Relaxed point defects in NiPt3Si4 (P21/m)

Each is one defect in a periodic cell, named by the atoms that it adds and removes. Nearby atoms may have rearranged, and its site needn't be the most stable one. Unless it was free, the lattice is the bulk crystal's, which may come from another functional.

One interstitial Cu atom (CuNi8Pt24Si32), relaxed in r2SCAN with the lattice free:
65
Lattice="5.4888 -0.0108 11.9058 10.9668 7.1135 11.9253 16.4467 14.2313 35.7133" pbc="T T T"
Si 1.749 0.925 2.563
Pt 2.784 0.918 4.769
Cu 5.532 2.756 7.755
Ni 3.862 0.939 8.314
Si 7.234 4.486 8.384
Pt 8.258 4.453 10.759
Si 6.506 2.685 11.423
Pt 10.993 6.241 13.816
Si 7.226 4.476 14.46
Si 9.307 6.259 15.465
Pt 8.247 4.496 16.667
Si 11.83 6.24 17.345
Si 10.102 4.478 18.243
Ni 10.955 6.233 19.623
Si 12.512 8.032 20.062
Si 14.692 9.961 21.293
Pt 11.002 4.435 21.926
Pt 11.029 8.015 21.899
Pt 13.781 8.047 22.689
Si 12.022 6.261 23.295
Si 12.02 9.782 23.298
Si 15.501 8.016 24.332
Pt 13.735 6.246 25.002
Pt 13.728 9.831 25.01
Pt 16.472 9.802 25.706
Si 12.736 8.031 26.374
Si 14.798 9.804 27.375
Ni 16.477 11.587 27.944
Ni 16.489 8.022 27.96
Pt 13.747 8.026 28.594
Pt 13.74 11.565 28.59
Si 17.301 9.815 29.255
Si 15.603 8.011 30.199
Si 15.587 11.598 30.202
Pt 19.101 9.901 30.85
Pt 19.221 13.376 30.921
Ni 16.416 9.793 31.527
Ni 16.505 13.307 31.539
Si 18.132 11.612 32.144
Si 20.259 13.363 33.148
Pt 16.486 11.567 33.835
Pt 19.295 15.156 34.547
Pt 19.223 11.648 34.584
Si 17.471 13.325 35.269
Si 20.99 11.587 36.235
Si 20.996 15.143 36.232
Pt 19.219 13.378 36.919
Pt 21.965 13.362 37.605
Pt 21.957 16.912 37.608
Si 18.207 11.584 38.286
Si 20.276 13.357 39.276
Ni 21.987 15.133 39.839
Si 22.839 13.336 41.192
Si 22.829 16.934 41.17
Si 21.132 15.085 41.988
Pt 24.665 16.902 42.851
Si 23.724 15.097 44.114
Si 25.729 16.915 45.058
Pt 22.095 15.075 45.838
Si 26.46 18.686 48.147
Pt 24.695 16.927 48.802
Si 25.746 16.924 51.168
Ni 27.446 18.689 51.738
Pt 30.085 20.403 54.65
Si 31.23 20.347 56.982
